Relaxed structures from a DFT study of the 180° domain wall on (11-20) in wurtzite InN

They can include metastable forms and reference structures, such as a clean host or a free molecule. Learned potentials proposed many of the starting structures, and made any amorphous part.

The unit cell (InN), relaxed in r2SCAN+rVV10:
{"group": "P6_3mc", "cell": {"a": 3.538, "c": 5.705}, "sites": [["In", "2b", "1/3", "2/3", 0.0603], ["N", "2b", "1/3", "2/3", 0.4397]]}

The unit cell (InN), relaxed in LDA:
{"group": "P6_3mc", "cell": {"a": 3.504, "c": 5.665}, "sites": [["In", "2b", "1/3", "2/3", 0.0607], ["N", "2b", "1/3", "2/3", 0.4393]]}

The unit cell (InN), relaxed in HSE06:
{"group": "P6_3mc", "cell": {"a": 3.538, "c": 5.702}, "sites": [["In", "2b", "1/3", "2/3", 0.0602], ["N", "2b", "1/3", "2/3", 0.4398]]}

The unit cell (InN), relaxed in r2SCAN:
{"group": "P6_3mc", "cell": {"a": 3.547, "c": 5.722}, "sites": [["In", "2b", "1/3", "2/3", 0.0603], ["N", "2b", "1/3", "2/3", 0.4397]]}

The unit cell (InN), relaxed in PBEsol:
{"group": "P6_3mc", "cell": {"a": 3.537, "c": 5.713}, "sites": [["In", "2b", "1/3", "2/3", 0.0606], ["N", "2b", "1/3", "2/3", 0.4394]]}
